Relaxed point defects in CaMgSe2 (R-3m)

Each is one defect in a periodic cell, named by the atoms that it adds and removes. Nearby atoms may have rearranged, and its site needn't be the most stable one. Unless it was free, the lattice is the bulk crystal's, which may come from another functional.

Se in place of one Mg atom (Ca12Mg11Se25, charge -2), loosely relaxed in r2SCAN+rVV10:
48
Lattice="-8.0369 2.3201 -6.5632 -2.0092 -8.1202 -6.5632 -10.0462 1.16 6.5632" pbc="T T T"
Mg -10.023 -3.497 -9.868
Se -10.015 -5.781 -8.368
Se -6.051 -5.8 -8.316
Se -8.031 -2.407 -8.299
Se -12.019 -2.26 -8.345
Ca -16.083 -4.629 -6.636
Ca -12.053 -4.544 -6.648
Ca -10.013 -1.078 -6.581
Ca -4.068 -4.66 -6.506
Ca -6.045 -1.184 -6.532
Ca -14.038 -1.133 -6.528
Ca -8.113 -4.728 -6.397
Se -7.734 -7.082 -4.792
Se -3.948 -6.986 -4.766
Se -18.033 -3.459 -4.807
Se -14.044 -3.523 -4.79
Se -9.857 -3.143 -4.757
Se -7.993 0.066 -4.782
Se -6.007 -3.47 -4.749
Se -12.026 -0.035 -4.741
Se -10.783 -5.654 -4.548
Mg -16.052 -2.361 -3.293
Mg -11.987 -2.379 -3.252
Mg -3.999 -2.287 -3.283
Mg -14.075 1.191 -3.275
Mg -10.006 1.151 -3.275
Mg -6.015 1.18 -3.273
Mg -14.044 -5.778 -3.225
Mg -6.041 -5.786 -3.248
Mg -7.949 -2.286 -3.165
Se -14.106 -1.206 -1.798
Se -12.164 -4.553 -1.667
Se -7.934 -4.589 -1.716
Se -1.998 -1.168 -1.731
Se -9.981 -1.093 -1.706
Se -6.016 -1.102 -1.718
Se -16.052 2.213 -1.733
Se -12.013 2.297 -1.74
Ca -11.982 -6.92 -0.063
Ca -10.027 -3.481 -0.066
Ca -12.162 -0.078 -0.113
Ca -3.93 -0.038 0.004
Ca -8.04 0.177 0.218
Se -12.068 -2.369 1.781
Se -8.02 -2.341 1.786
Se -14.09 1.161 1.78
Se -10.419 0.69 1.873
Mg -9.958 -1.326 3.421

Se in place of one Mg atom (Ca12Mg11Se25, charge -4), loosely relaxed in r2SCAN+rVV10:
48
Lattice="-8.0369 2.3201 -6.5632 -2.0092 -8.1202 -6.5632 -10.0462 1.16 6.5632" pbc="T T T"
Mg -10.001 -3.45 -9.833
Se -6.049 -5.866 -8.454
Se -10.069 -5.811 -8.298
Se -12.049 -2.291 -8.297
Se -8.079 -2.54 -8.206
Ca -19.978 -4.624 -6.555
Ca -9.989 -1.13 -6.59
Ca -4.173 -4.804 -6.523
Ca -16.039 -4.626 -6.522
Ca -12.01 -4.614 -6.466
Ca -6.124 -1.397 -6.439
Ca -14.068 -1.053 -6.443
Ca -8.248 -4.755 -6.261
Se -7.146 -7.009 -5.222
Se -18.035 -3.453 -4.775
Se -14.079 -3.412 -4.805
Se -10.109 -3.209 -4.776
Se -12.019 0.013 -4.79
Se -3.802 -7.045 -4.736
Se -6.069 -3.536 -4.666
Se -8.054 -0.002 -4.719
Se -9.87 -6.523 -3.937
Mg -3.981 -2.372 -3.352
Mg -14.287 1.952 -3.408
Mg -14.061 -5.733 -3.329
Mg -6.06 1.127 -3.253
Mg -10.084 1.151 -3.277
Mg -6.043 -5.772 -3.201
Mg -8.115 -2.357 -3.181
Mg -16.16 -2.31 -3.233
Mg -12.085 -2.35 -3.236
Se -1.733 -1.254 -1.934
Se -14.227 -1.358 -1.779
Se -12.106 2.37 -1.816
Se -12.173 -4.62 -1.699
Se -6.046 -1.164 -1.741
Se -10.066 -1.115 -1.709
Se -7.941 -4.548 -1.607
Se -15.99 2.027 -1.311
Ca -3.718 -0.225 -0.327
Ca -12.363 -0.147 -0.206
Ca -10.096 -3.459 -0.013
Ca -8.005 0.172 0.204
Se -10.705 1.156 1.378
Se -12.192 -2.411 1.695
Se -14.2 1.087 1.812
Se -8.115 -2.218 1.859
Mg -9.523 -0.247 3.181

Se in place of one Mg atom (Ca12Mg11Se25, charge +1, atomic moments summing to 0.7 μB), relaxed in r2SCAN+rVV10:
48
Lattice="-8.0369 2.3201 -6.5632 -2.0092 -8.1202 -6.5632 -10.0462 1.16 6.5632" pbc="T T T"
Mg -10.048 -3.475 -9.848
Se -10.037 -5.798 -8.344
Se -5.999 -5.806 -8.345
Se -12.018 -2.319 -8.315
Se -8.027 -2.293 -8.344
Ca -12.08 -4.677 -6.58
Ca -16.045 -4.606 -6.553
Ca -8.01 -4.628 -6.614
Ca -10.031 -1.136 -6.59
Ca -4.043 -4.641 -6.542
Ca -6.039 -1.187 -6.543
Ca -13.989 -1.119 -6.491
Ca -8.059 2.305 -6.519
Se -4.044 -6.958 -4.788
Se -18.087 -3.485 -4.789
Se -14.04 -3.486 -4.772
Se -6.032 -3.488 -4.781
Se -12.016 0.021 -4.771
Se -8.043 -0.03 -4.789
Se -8.085 -6.906 -4.745
Se -10.018 -3.555 -4.746
Mg -14.099 -5.841 -3.341
Se -10.044 -5.801 -3.285
Mg -16.084 -2.328 -3.304
Mg -12.064 -2.302 -3.286
Mg -4.016 -2.321 -3.285
Mg -14.052 1.139 -3.284
Mg -10.032 1.165 -3.265
Mg -6.022 1.152 -3.286
Mg -5.989 -5.763 -3.228
Mg -7.983 -2.311 -3.228
Se -12.004 -4.696 -1.825
Se -14.099 -1.183 -1.798
Se -10.053 -1.181 -1.798
Se -2.001 -1.156 -1.788
Se -6.008 -1.131 -1.753
Se -12.076 2.323 -1.797
Se -16.098 2.393 -1.825
Se -7.869 -4.545 -1.673
Ca -12.127 -0.044 -0.078
Ca -9.999 -3.476 0.01
Ca -8.08 -0.007 -0.017
Ca -3.99 -0.002 -0.027
Se -12.071 -2.352 1.746
Se -10.209 1.062 1.667
Se -14.098 1.156 1.745
Se -8.027 -2.302 1.792
Mg -10.096 -1.171 3.223

Se in place of one Mg atom (Ca12Mg11Se25, charge -1, atomic moments summing to 0.6 μB), relaxed in r2SCAN+rVV10:
48
Lattice="-8.0369 2.3201 -6.5632 -2.0092 -8.1202 -6.5632 -10.0462 1.16 6.5632" pbc="T T T"
Mg -10.03 -3.486 -9.859
Se -10.022 -5.794 -8.361
Se -6.059 -5.79 -8.313
Se -8.037 -2.381 -8.302
Se -12.015 -2.306 -8.325
Ca -16.091 -4.629 -6.629
Ca -12.019 -4.626 -6.587
Ca -10.036 -1.079 -6.592
Ca -8.069 -4.684 -6.479
Ca -4.047 -4.643 -6.514
Ca -6.038 -1.18 -6.522
Ca -14.033 -1.148 -6.526
Se -7.801 -7.052 -4.791
Se -3.983 -6.971 -4.769
Se -18.048 -3.469 -4.792
Se -14.029 -3.523 -4.791
Se -9.906 -3.178 -4.751
Se -8.017 0.03 -4.773
Se -6.014 -3.477 -4.75
Se -12.045 -0.015 -4.744
Se -10.483 -5.74 -4.466
Mg -16.069 -2.344 -3.296
Mg -3.994 -2.308 -3.286
Mg -10.027 1.156 -3.279
Mg -6.014 1.169 -3.288
Mg -6.026 -5.767 -3.217
Mg -14.103 -5.746 -3.191
Mg -12.05 -2.347 -3.221
Mg -7.948 -2.304 -3.16
Mg -14.103 1.174 -3.245
Se -14.113 -1.192 -1.795
Se -12.16 -4.574 -1.704
Se -7.937 -4.589 -1.715
Se -2 -1.158 -1.748
Se -10.009 -1.113 -1.718
Se -6.001 -1.12 -1.736
Se -16.067 2.212 -1.723
Se -12.016 2.313 -1.744
Ca -10.038 -3.503 -0.064
Ca -12.16 -0.063 -0.106
Ca -11.989 -6.926 -0.05
Ca -3.946 -0.033 -0.006
Ca -8.018 0.076 0.086
Se -12.048 -2.339 1.784
Se -8.037 -2.328 1.778
Se -14.066 1.164 1.785
Se -10.359 0.846 1.858
Mg -9.978 -1.288 3.405

Se in place of one Mg atom (Ca12Mg11Se25, charge -3, atomic moments summing to 0.6 μB), loosely relaxed in r2SCAN+rVV10:
48
Lattice="-8.0369 2.3201 -6.5632 -2.0092 -8.1202 -6.5632 -10.0462 1.16 6.5632" pbc="T T T"
Mg -10.026 -3.497 -9.835
Se -10.026 -5.781 -8.355
Se -6.095 -5.775 -8.316
Se -8.057 -2.367 -8.318
Se -12.017 -2.333 -8.285
Ca -16.062 -4.633 -6.637
Ca -10.027 -1.024 -6.619
Ca -4.076 -4.668 -6.538
Ca -6.096 -1.208 -6.519
Ca -14.033 -1.149 -6.522
Ca -11.892 -4.753 -6.264
Ca -8.212 -4.749 -6.256
Se -7.47 -7.109 -4.784
Se -3.885 -6.982 -4.798
Se -14.077 -3.48 -4.777
Se -18.03 -3.447 -4.82
Se -9.991 -2.997 -4.814
Se -12.062 0.016 -4.751
Se -8.023 0.099 -4.784
Se -6.022 -3.476 -4.739
Se -10.15 -6.153 -4.475
Mg -16.111 -2.323 -3.277
Mg -12.014 -2.334 -3.267
Mg -4.012 -2.325 -3.293
Mg -10.033 1.189 -3.271
Mg -6.057 1.187 -3.28
Mg -14.062 1.252 -3.265
Mg -5.949 -5.778 -3.17
Mg -14.126 -5.733 -3.242
Mg -8.041 -2.302 -3.215
Se -14.152 -1.195 -1.815
Se -1.977 -1.147 -1.796
Se -12.151 -4.564 -1.739
Se -7.934 -4.576 -1.711
Se -10.028 -1.096 -1.713
Se -6.02 -1.137 -1.739
Se -16.041 2.174 -1.691
Se -11.952 2.335 -1.686
Ca -11.963 -6.914 -0.085
Ca -10.045 -3.483 -0.082
Ca -12.225 -0.081 -0.126
Ca -3.883 -0.046 -0.085
Ca -8.035 0.075 0.135
Se -12.093 -2.391 1.771
Se -8.054 -2.31 1.784
Se -10.631 0.914 1.756
Se -14.182 1.165 1.779
Mg -10.002 -1.16 3.3

Ca in place of one Se atom (Ca13Mg12Se23, charge +2), loosely relaxed in r2SCAN+rVV10:
48
Lattice="-8.0369 2.3201 -6.5632 -2.0092 -8.1202 -6.5632 -10.0462 1.16 6.5632" pbc="T T T"
Mg -9.989 -2.828 -9.875
Ca -10.093 -5.779 -9.393
Se -6.008 -5.797 -8.285
Se -12.034 -2.328 -8.323
Se -8.02 -2.304 -8.283
Ca -16.089 -4.636 -6.553
Ca -8.075 -4.669 -6.482
Ca -12.015 -4.637 -6.482
Ca -10.045 -1.157 -6.521
Se -12.229 -0.104 -4.884
Se -14.108 -3.514 -4.778
Se -6.02 -3.474 -4.76
Se -8.01 -6.985 -4.739
Se -3.968 -6.986 -4.699
Se -10.048 -3.443 -4.738
Se -8.041 0.076 -4.669
Se -18.153 -3.502 -4.648
Mg -13.988 -5.804 -3.261
Mg -10.041 -5.798 -3.284
Mg -6.041 -5.788 -3.267
Mg -12.115 -2.396 -3.266
Mg -8.033 -2.342 -3.257
Mg -4.019 -2.318 -3.263
Mg -10.586 0.828 -3.344
Mg -5.487 0.877 -3.287
Mg -14.16 1.148 -3.271
Mg -16.037 -2.297 -3.247
Se -8.071 -4.663 -1.767
Se -10.011 -1.172 -1.779
Se -2.023 -1.17 -1.759
Se -14.049 -1.144 -1.764
Se -12.033 2.361 -1.787
Se -12.052 -4.635 -1.742
Se -6.019 -1.166 -1.749
Se -16.067 2.325 -1.738
Ca -11.967 0.064 -0.097
Ca -14.053 -3.457 0.011
Ca -10.05 -3.491 0.006
Ca -6.113 -3.537 -0.049
Ca -16.053 0.008 0.02
Ca -4.017 -0.004 0.04
Ca -8.012 0.04 0.06
Se -12.044 -2.142 1.668
Se -13.925 1.098 1.683
Se -8.085 -2.337 1.783
Se -10.024 1.172 1.809
Mg -10.003 -1.082 3.299
Ca -10.055 1.157 6.518

Ca in place of one Se atom (Ca13Mg12Se23, charge +4), loosely relaxed in r2SCAN+rVV10:
48
Lattice="-8.0369 2.3201 -6.5632 -2.0092 -8.1202 -6.5632 -10.0462 1.16 6.5632" pbc="T T T"
Mg -9.955 -2.801 -9.949
Ca -10.15 -5.782 -9.443
Se -11.967 -2.415 -8.325
Se -6.123 -5.79 -8.248
Se -8.061 -2.388 -8.236
Ca -16.094 -4.645 -6.594
Ca -10.05 -1.153 -6.534
Ca -12.209 -4.511 -6.314
Ca -7.878 -4.549 -6.28
Se -12.274 -0.131 -4.92
Se -8.028 -6.978 -4.77
Se -10.049 -3.46 -4.769
Se -3.956 -7.003 -4.713
Se -14.213 -3.484 -4.719
Se -5.927 -3.42 -4.674
Se -8.05 0.112 -4.661
Se -18.21 -3.533 -4.6
Mg -10.614 0.8 -3.458
Mg -5.465 0.891 -3.386
Mg -14.001 -5.816 -3.271
Mg -10.047 -5.801 -3.278
Mg -6.009 -5.794 -3.253
Mg -12.151 -2.377 -3.264
Mg -3.951 -2.276 -3.27
Mg -14.163 1.104 -3.277
Mg -16.084 -2.322 -3.164
Mg -8.021 -2.317 -3.238
Se -8.073 -4.668 -1.794
Se -12.071 -4.626 -1.773
Se -2.017 -1.167 -1.78
Se -14.042 -1.14 -1.758
Se -9.94 -1.086 -1.787
Se -6.056 -1.075 -1.755
Se -16.063 2.306 -1.767
Se -11.895 2.372 -1.8
Ca -6.128 -3.548 -0.093
Ca -11.949 0.07 -0.131
Ca -14.043 -3.454 -0.002
Ca -10.068 -3.501 -0.031
Ca -16.041 0.015 0.009
Ca -4.019 -0.011 0.025
Ca -8.004 -0.201 0.229
Se -12.02 -2.116 1.637
Se -13.888 1.107 1.65
Se -9.975 1.198 1.739
Se -8.114 -2.444 1.839
Mg -10.019 -1.081 3.288
Ca -10.054 1.161 6.472

Ca in place of one Se atom (Ca13Mg12Se23, charge -2), relaxed in r2SCAN+rVV10:
48
Lattice="-8.0369 2.3201 -6.5632 -2.0092 -8.1202 -6.5632 -10.0462 1.16 6.5632" pbc="T T T"
Ca -10.098 -5.832 -9.8
Mg -9.981 -2.951 -9.402
Se -5.706 -5.702 -8.297
Se -12.25 -2.178 -8.304
Se -7.794 -2.089 -8.299
Ca -11.939 -4.718 -6.917
Ca -8.109 -4.681 -6.892
Ca -16.131 -4.595 -6.461
Ca -14.133 -1.199 -6.453
Ca -10.058 -1.211 -6.526
Se -8.094 -6.935 -4.839
Se -4.094 -6.938 -4.799
Se -14.009 -3.534 -4.804
Se -10.054 -3.54 -4.84
Se -6.078 -3.507 -4.845
Se -8.053 -0.075 -4.799
Se -12.108 -0.03 -4.767
Se -18.062 -3.461 -4.716
Mg -13.932 -5.799 -3.278
Mg -10.013 -5.779 -3.294
Mg -6.109 -5.779 -3.328
Mg -12.068 -2.436 -3.304
Mg -8.061 -2.398 -3.327
Mg -4.083 -2.355 -3.284
Mg -15.977 -2.262 -3.265
Mg -14.174 1.21 -3.304
Mg -10.573 0.862 -2.847
Mg -5.539 0.95 -2.833
Se -8.059 -4.65 -1.757
Se -2.045 -1.179 -1.754
Se -12.019 -4.683 -1.736
Se -10.143 -1.466 -1.737
Se -6.001 -1.397 -1.737
Se -14.001 -1.12 -1.742
Se -16.098 2.379 -1.736
Se -12.376 2.395 -1.736
Ca -8.048 0.146 -0.353
Ca -4.07 0.018 0.039
Ca -0.05 -0.025 -0.044
Ca -11.962 0.058 0.026
Ca -10.036 -3.544 0.1
Ca -13.978 -3.429 0.099
Ca -15.988 0.052 0.097
Se -12.018 -2.239 1.84
Se -8.055 -2.243 1.758
Se -13.979 1.155 1.84
Se -9.978 1.202 1.755
Mg -9.98 -1.043 3.283

Ca in place of one Se atom (Ca13Mg12Se23, charge -4), loosely relaxed in r2SCAN+rVV10:
48
Lattice="-8.0369 2.3201 -6.5632 -2.0092 -8.1202 -6.5632 -10.0462 1.16 6.5632" pbc="T T T"
Ca -10.13 -5.811 -9.726
Mg -9.979 -2.935 -9.368
Se -5.712 -5.706 -8.309
Se -12.247 -2.176 -8.279
Se -7.797 -2.073 -8.285
Ca -11.907 -4.747 -6.921
Ca -8.184 -4.72 -6.947
Ca -16.137 -4.598 -6.472
Ca -14.141 -1.199 -6.462
Ca -10.053 -1.191 -6.516
Se -8.067 -6.928 -4.845
Se -4.092 -6.943 -4.826
Se -18.077 -3.497 -4.753
Se -14.005 -3.536 -4.804
Se -10.032 -3.515 -4.839
Se -6.072 -3.504 -4.849
Se -8.028 -0.058 -4.796
Se -12.118 -0.028 -4.75
Mg -13.935 -5.809 -3.263
Mg -10.002 -5.776 -3.315
Mg -6.077 -5.791 -3.341
Mg -12.072 -2.436 -3.302
Mg -8.049 -2.381 -3.327
Mg -4.07 -2.351 -3.256
Mg -16.011 -2.281 -3.282
Mg -14.172 1.206 -3.307
Mg -5.572 0.978 -2.868
Mg -10.582 0.835 -2.829
Se -12.01 -4.681 -1.75
Se -8.059 -4.66 -1.764
Se -16.079 2.381 -1.753
Se -10.148 -1.478 -1.728
Se -6.01 -1.388 -1.733
Se -2.044 -1.184 -1.734
Se -14.008 -1.128 -1.742
Se -12.369 2.39 -1.743
Ca -8.06 0.196 -0.368
Ca -4.068 0.024 0.014
Ca -0.02 -0.016 -0.026
Ca -11.967 0.052 0.047
Ca -10.042 -3.571 0.1
Ca -13.968 -3.435 0.087
Ca -15.974 0.059 0.088
Se -12.012 -2.243 1.845
Se -8.064 -2.241 1.758
Se -13.975 1.154 1.848
Se -9.984 1.202 1.774
Mg -9.987 -1.037 3.299

Ca in place of one Se atom (Ca13Mg12Se23, charge +3, atomic moments summing to 0.2 μB), loosely relaxed in r2SCAN+rVV10:
48
Lattice="-8.0369 2.3201 -6.5632 -2.0092 -8.1202 -6.5632 -10.0462 1.16 6.5632" pbc="T T T"
Mg -9.953 -2.808 -9.925
Ca -10.148 -5.782 -9.374
Se -6.063 -5.793 -8.272
Se -11.99 -2.38 -8.333
Se -8.035 -2.342 -8.261
Ca -16.076 -4.644 -6.575
Ca -10.045 -1.153 -6.529
Ca -12.072 -4.596 -6.399
Ca -8.016 -4.633 -6.4
Se -12.266 -0.127 -4.916
Se -14.143 -3.505 -4.759
Se -8.009 -6.988 -4.737
Se -3.963 -7.003 -4.7
Se -5.996 -3.459 -4.726
Se -10.047 -3.441 -4.736
Se -18.193 -3.523 -4.595
Se -8.051 0.104 -4.65
Mg -10.612 0.804 -3.435
Mg -5.471 0.896 -3.352
Mg -13.998 -5.809 -3.261
Mg -10.045 -5.801 -3.27
Mg -6.024 -5.794 -3.264
Mg -12.133 -2.389 -3.266
Mg -3.994 -2.305 -3.268
Mg -14.163 1.126 -3.276
Mg -16.049 -2.303 -3.214
Mg -8.029 -2.328 -3.248
Se -8.074 -4.668 -1.776
Se -2.022 -1.172 -1.767
Se -14.043 -1.14 -1.763
Se -9.968 -1.107 -1.783
Se -6.037 -1.113 -1.762
Se -11.936 2.363 -1.796
Se -12.062 -4.628 -1.747
Se -16.063 2.312 -1.74
Ca -6.124 -3.545 -0.083
Ca -11.954 0.071 -0.115
Ca -14.062 -3.456 0.007
Ca -10.054 -3.483 -0.014
Ca -16.051 0.001 0.02
Ca -4.016 -0.008 0.028
Ca -8.008 -0.036 0.141
Se -12.038 -2.125 1.644
Se -13.906 1.096 1.662
Se -8.096 -2.373 1.799
Se -10.009 1.181 1.802
Mg -10.009 -1.083 3.296
Ca -10.06 1.159 6.501

Ca in place of one Se atom (Ca13Mg12Se23, charge +1, atomic moments summing to 0.4 μB), relaxed in r2SCAN+rVV10:
48
Lattice="-8.0369 2.3201 -6.5632 -2.0092 -8.1202 -6.5632 -10.0462 1.16 6.5632" pbc="T T T"
Mg -9.936 -2.908 -9.682
Ca -10.171 -5.846 -9.499
Se -5.866 -5.762 -8.269
Se -12.11 -2.262 -8.322
Se -7.918 -2.188 -8.266
Ca -8.078 -4.662 -6.651
Ca -16.092 -4.631 -6.524
Ca -12.012 -4.602 -6.547
Ca -3.977 -4.619 -6.494
Ca -10.058 -1.159 -6.549
Ca -5.99 -1.127 -6.488
Se -12.263 -0.12 -4.907
Se -8.021 -6.959 -4.777
Se -14.082 -3.514 -4.78
Se -10.036 -3.464 -4.776
Se -6.049 -3.489 -4.797
Se -4.045 -7.034 -4.735
Se -18.117 -3.496 -4.671
Se -8.119 0.025 -4.718
Mg -10.647 0.796 -3.363
Mg -13.969 -5.795 -3.257
Mg -10.032 -5.791 -3.294
Mg -6.046 -5.776 -3.298
Mg -12.104 -2.404 -3.275
Mg -8.026 -2.349 -3.292
Mg -4.045 -2.333 -3.261
Mg -14.161 1.163 -3.278
Mg -16.032 -2.293 -3.249
Mg -5.506 0.968 -3.119
Se -8.082 -4.667 -1.781
Se -10.024 -1.171 -1.773
Se -6.006 -1.239 -1.756
Se -2.008 -1.159 -1.768
Se -12.043 2.345 -1.782
Se -12.026 -4.63 -1.742
Se -14.03 -1.136 -1.75
Se -16.05 2.345 -1.739
Ca -10.049 -3.502 0.039
Ca -6.148 -3.55 -0.038
Ca -11.986 0.045 -0.024
Ca -7.984 0.023 0.009
Ca -4.026 -0.009 0.012
Se -8.075 -2.315 1.781
Se -12.034 -2.202 1.752
Se -13.958 1.126 1.756
Se -10.007 1.184 1.788
Mg -9.989 -1.071 3.303
Ca -10.053 1.159 6.534

Ca in place of one Se atom (Ca13Mg12Se23, charge -1, atomic moments summing to 0.4 μB), relaxed in r2SCAN+rVV10:
48
Lattice="-8.0369 2.3201 -6.5632 -2.0092 -8.1202 -6.5632 -10.0462 1.16 6.5632" pbc="T T T"
Ca -10.098 -5.834 -9.736
Mg -10.001 -2.942 -9.437
Se -5.75 -5.73 -8.292
Se -12.232 -2.17 -8.3
Se -7.833 -2.106 -8.296
Ca -8.141 -4.691 -6.862
Ca -11.949 -4.633 -6.785
Ca -16.117 -4.612 -6.485
Ca -3.956 -4.606 -6.469
Ca -14.169 -1.217 -6.483
Ca -10.053 -1.189 -6.54
Ca -5.967 -1.119 -6.472
Se -4.079 -6.968 -4.781
Se -8.057 -6.943 -4.811
Se -14.023 -3.532 -4.798
Se -10.044 -3.502 -4.809
Se -6.079 -3.507 -4.842
Se -12.162 -0.062 -4.819
Se -8.075 -0.049 -4.784
Se -18.064 -3.467 -4.725
Mg -13.943 -5.795 -3.278
Mg -10.014 -5.778 -3.301
Mg -6.083 -5.766 -3.322
Mg -12.071 -2.423 -3.288
Mg -8.037 -2.38 -3.322
Mg -16.004 -2.279 -3.265
Mg -4.076 -2.35 -3.289
Mg -14.165 1.202 -3.288
Mg -10.621 0.834 -3.05
Mg -5.532 0.93 -2.887
Se -8.068 -4.654 -1.766
Se -2.02 -1.164 -1.771
Se -12.016 -4.658 -1.746
Se -5.988 -1.371 -1.734
Se -10.103 -1.332 -1.725
Se -14.015 -1.129 -1.746
Se -16.073 2.371 -1.747
Se -12.237 2.361 -1.727
Ca -7.986 0.084 -0.206
Ca -12.008 0.028 0.046
Ca -4.043 0.009 0.028
Ca -10.047 -3.528 0.077
Se -9.982 1.201 1.733
Se -8.063 -2.257 1.765
Se -12.029 -2.249 1.827
Se -13.988 1.148 1.822
Mg -9.983 -1.053 3.284
Ca -10.075 1.145 6.519

Ca in place of one Se atom (Ca13Mg12Se23, charge -3, atomic moments summing to 0.3 μB), relaxed in r2SCAN+rVV10:
48
Lattice="-8.0369 2.3201 -6.5632 -2.0092 -8.1202 -6.5632 -10.0462 1.16 6.5632" pbc="T T T"
Ca -10.091 -5.826 -9.735
Mg -9.983 -2.95 -9.4
Se -5.7 -5.708 -8.301
Se -12.253 -2.175 -8.294
Se -7.797 -2.08 -8.301
Ca -11.896 -4.746 -6.925
Ca -8.168 -4.714 -6.909
Ca -16.123 -4.591 -6.471
Ca -14.14 -1.202 -6.454
Ca -10.051 -1.215 -6.527
Se -8.075 -6.939 -4.819
Se -4.085 -6.945 -4.813
Se -18.07 -3.468 -4.765
Se -14.01 -3.533 -4.795
Se -10.048 -3.52 -4.819
Se -6.075 -3.506 -4.837
Se -8.053 -0.063 -4.811
Se -12.117 -0.033 -4.772
Mg -13.933 -5.806 -3.267
Mg -10.01 -5.777 -3.31
Mg -6.088 -5.789 -3.334
Mg -12.067 -2.433 -3.304
Mg -8.058 -2.375 -3.333
Mg -4.082 -2.355 -3.275
Mg -16.007 -2.28 -3.276
Mg -14.172 1.209 -3.306
Mg -10.572 0.864 -2.864
Mg -5.537 0.953 -2.836
Se -8.049 -4.645 -1.768
Se -12.016 -4.678 -1.74
Se -10.151 -1.457 -1.735
Se -6.003 -1.4 -1.73
Se -2.054 -1.184 -1.745
Se -14.013 -1.127 -1.745
Se -16.091 2.379 -1.742
Se -12.373 2.383 -1.735
Ca -8.05 0.195 -0.361
Ca -4.071 0.027 0.035
Ca -0.041 -0.022 -0.026
Ca -11.958 0.06 0.027
Ca -10.03 -3.542 0.089
Ca -13.984 -3.43 0.1
Ca -15.991 0.047 0.097
Se -12.016 -2.236 1.834
Se -8.059 -2.245 1.768
Se -13.975 1.155 1.834
Se -9.994 1.193 1.781
Mg -9.987 -1.04 3.296

Mg in place of one Se atom (Ca12Mg13Se23, charge +2), loosely relaxed in r2SCAN+rVV10:
48
Lattice="-8.0369 2.3201 -6.5632 -2.0092 -8.1202 -6.5632 -10.0462 1.16 6.5632" pbc="T T T"
Mg -10.028 -2.958 -9.849
Mg -10.048 -5.8 -9.438
Se -5.994 -5.809 -8.281
Se -12.051 -2.288 -8.306
Se -8.031 -2.283 -8.281
Ca -12.045 -4.625 -6.567
Ca -16.104 -4.637 -6.538
Ca -8.045 -4.643 -6.549
Ca -3.999 -4.627 -6.538
Ca -10.042 -1.132 -6.512
Ca -6.009 -1.146 -6.538
Se -8.032 -6.964 -4.798
Se -14.096 -3.512 -4.786
Se -10.048 -3.471 -4.797
Se -6.031 -3.481 -4.767
Se -12.186 -0.075 -4.843
Se -3.92 -7.006 -4.619
Se -18.172 -3.526 -4.604
Se -8.027 0.108 -4.622
Mg -13.987 -5.804 -3.279
Mg -10.039 -5.794 -3.296
Mg -6.051 -5.784 -3.259
Mg -12.106 -2.387 -3.279
Mg -8.037 -2.344 -3.258
Mg -4.012 -2.314 -3.259
Mg -10.486 0.909 -3.315
Mg -5.57 0.919 -3.285
Mg -14.15 1.153 -3.278
Mg -16.047 -2.302 -3.239
Se -8.069 -4.656 -1.761
Se -12.05 -4.64 -1.754
Se -14.065 -1.157 -1.763
Se -10.035 -1.187 -1.777
Se -2 -1.152 -1.761
Se -16.075 2.329 -1.754
Se -12.079 2.349 -1.778
Se -6 -1.169 -1.742
Ca -12.004 0.033 -0.072
Ca -10.06 -3.503 0.022
Ca -6.096 -3.518 -0.02
Ca -8.021 0.004 -0.002
Ca -3.993 -0.007 0.051
Se -12.046 -2.19 1.71
Se -13.95 1.106 1.711
Se -10.007 1.184 1.748
Se -8.081 -2.329 1.777
Mg -10.013 -1.089 3.284
Ca -10.046 1.163 6.543

Mg in place of one Se atom (Ca12Mg13Se23, charge +4), loosely relaxed in r2SCAN+rVV10:
48
Lattice="-8.0369 2.3201 -6.5632 -2.0092 -8.1202 -6.5632 -10.0462 1.16 6.5632" pbc="T T T"
Mg -10.097 -5.807 -10.292
Mg -9.972 -2.839 -9.806
Se -12.031 -2.362 -8.294
Se -6.032 -5.784 -8.221
Se -8.024 -2.321 -8.218
Ca -16.094 -4.663 -6.564
Ca -10.071 -1.146 -6.52
Ca -7.906 -4.56 -6.36
Ca -12.177 -4.544 -6.383
Se -12.233 -0.103 -4.867
Se -8.03 -6.965 -4.782
Se -10.047 -3.469 -4.781
Se -3.984 -6.989 -4.687
Se -14.178 -3.485 -4.726
Se -5.966 -3.442 -4.688
Se -8.05 0.069 -4.665
Se -18.162 -3.521 -4.568
Mg -13.998 -5.802 -3.279
Mg -10.034 -5.791 -3.29
Mg -12.128 -2.368 -3.267
Mg -3.996 -2.306 -3.255
Mg -10.6 0.821 -3.304
Mg -14.139 1.125 -3.271
Mg -6.067 -5.776 -3.215
Mg -8.037 -2.366 -3.211
Mg -5.458 0.904 -3.245
Mg -16.02 -2.287 -3.129
Se -8.083 -4.664 -1.755
Se -12.061 -4.608 -1.776
Se -2.04 -1.174 -1.788
Se -9.977 -1.146 -1.751
Se -16.049 2.304 -1.775
Se -11.993 2.371 -1.762
Se -14.031 -1.135 -1.737
Se -6.052 -1.123 -1.73
Ca -11.972 0.051 -0.063
Ca -10.079 -3.49 0.005
Ca -6.125 -3.534 -0.03
Ca -14.023 -3.43 0.023
Ca -16.016 0.018 0.03
Ca -4.028 -0.029 0.038
Ca -8.015 -0.158 0.179
Se -12.028 -2.167 1.704
Se -13.923 1.113 1.709
Se -8.098 -2.414 1.839
Se -9.982 1.197 1.751
Mg -10.014 -1.097 3.284
Ca -10.058 1.157 6.307
